Relaxed point defects in CdGeP2 (I-42d)

Each is one defect in a periodic cell, named by the atoms that it adds and removes. Nearby atoms may have rearranged, and its site needn't be the most stable one. Unless it was free, the lattice is the bulk crystal's, which may come from another functional.

P in place of one Ge atom (Cd24Ge23P49, charge +1), relaxed in r2SCAN+rVV10:
96
Lattice="-8.6108 -8.6108 -5.3928 8.6108 -8.6108 -5.3928 5.7405 -5.7405 10.7857" pbc="T T T"
P 1.612 -15.777 -9.442
Cd 0.023 -14.348 -8.059
P 1.37 -18.406 -6.663
P -4.294 -12.723 -6.728
P 1.448 -12.712 -6.728
P 0.003 -17.221 -5.395
Cd 2.876 -14.357 -5.407
Cd -2.855 -14.343 -5.373
Ge -5.741 -11.476 -5.38
Ge 0.012 -11.455 -5.392
Ge 5.74 -11.488 -5.4
Cd -2.892 -8.613 -5.359
P 4.511 -18.656 -4.062
P 1.186 -15.86 -4.118
P 1.257 -10.014 -4.052
P -1.235 -7.163 -4.062
P -1.236 -12.896 -4.05
P 4.493 -12.919 -4.042
P 7.001 -10.058 -4.047
P -4.532 -10.044 -3.997
P 4.537 -7.161 -4.007
Cd 2.876 -17.239 -2.721
Ge -0.031 -14.367 -2.717
Ge 5.742 -14.356 -2.702
Cd -2.863 -11.466 -2.688
Cd 2.866 -11.471 -2.713
Cd 8.596 -11.484 -2.664
Ge -5.76 -8.566 -2.673
Ge 0.006 -8.586 -2.701
Ge 5.765 -8.644 -2.682
Cd -2.854 -5.729 -2.707
Cd 2.877 -5.732 -2.685
P 4.316 -21.333 -1.354
P 4.296 -15.609 -1.372
P 1.445 -13.138 -1.398
P -1.417 -9.846 -1.358
P -1.438 -15.604 -1.348
P 7.17 -13.119 -1.335
P 4.303 -9.852 -1.345
P -4.29 -7.355 -1.348
P 7.247 -7.427 -1.272
P 1.435 -7.348 -1.343
P -1.422 -4.113 -1.346
Ge 2.897 -20.088 0.009
Cd 0.005 -17.213 0.017
Cd 5.728 -17.228 0.001
Ge 2.881 -14.352 -0.015
Ge 8.613 -14.367 -0.002
Ge -2.872 -14.344 0.001
Cd 0.009 -11.5 -0.034
Cd 5.743 -11.47 -0.016
Cd 11.483 -11.488 0.019
Ge -2.852 -8.607 -0.005
Ge 2.86 -8.606 -0.004
Cd 0.011 -5.724 0.018
P 1.641 -15.777 1.347
P 7.362 -15.792 1.348
P -1.611 -12.918 1.339
P 4.126 -12.914 1.343
P 9.863 -12.928 1.343
P 1.624 -10.061 1.33
P 7.436 -9.973 1.276
P -1.616 -7.174 1.349
P 4.106 -7.164 1.333
P 4.128 -18.668 1.385
P 1.622 -4.28 1.378
Ge 2.874 -17.212 2.708
Ge 8.624 -17.215 2.694
Cd 5.747 -14.35 2.704
Cd 11.496 -14.358 2.7
Cd 0.012 -14.346 2.698
Ge -2.857 -11.481 2.689
Ge 2.873 -11.483 2.69
Ge 8.663 -11.457 2.682
Cd 0.009 -8.618 2.69
Cd 5.741 -8.584 2.667
Ge 2.871 -5.732 2.701
P 10.049 -15.965 4.049
P 7.195 -12.69 4.012
P -1.437 -10.229 4.04
P 4.332 -10.229 4.005
P 1.445 -6.991 4.041
P 4.308 -4.484 4.038
P 4.296 -15.96 4.061
P 1.443 -12.722 4.054
P 10.064 -10.22 4.059
Cd 8.633 -14.315 5.394
Ge 0 -11.47 5.389
Ge 5.753 -11.466 5.379
Cd 2.889 -8.621 5.378
P 1.252 -10.044 6.736
P 6.993 -10.045 6.742
P 4.502 -7.179 6.733
Ge 5.75 -8.605 8.089
P 7.19 -7.365 9.433
Cd 5.746 -5.747 10.772
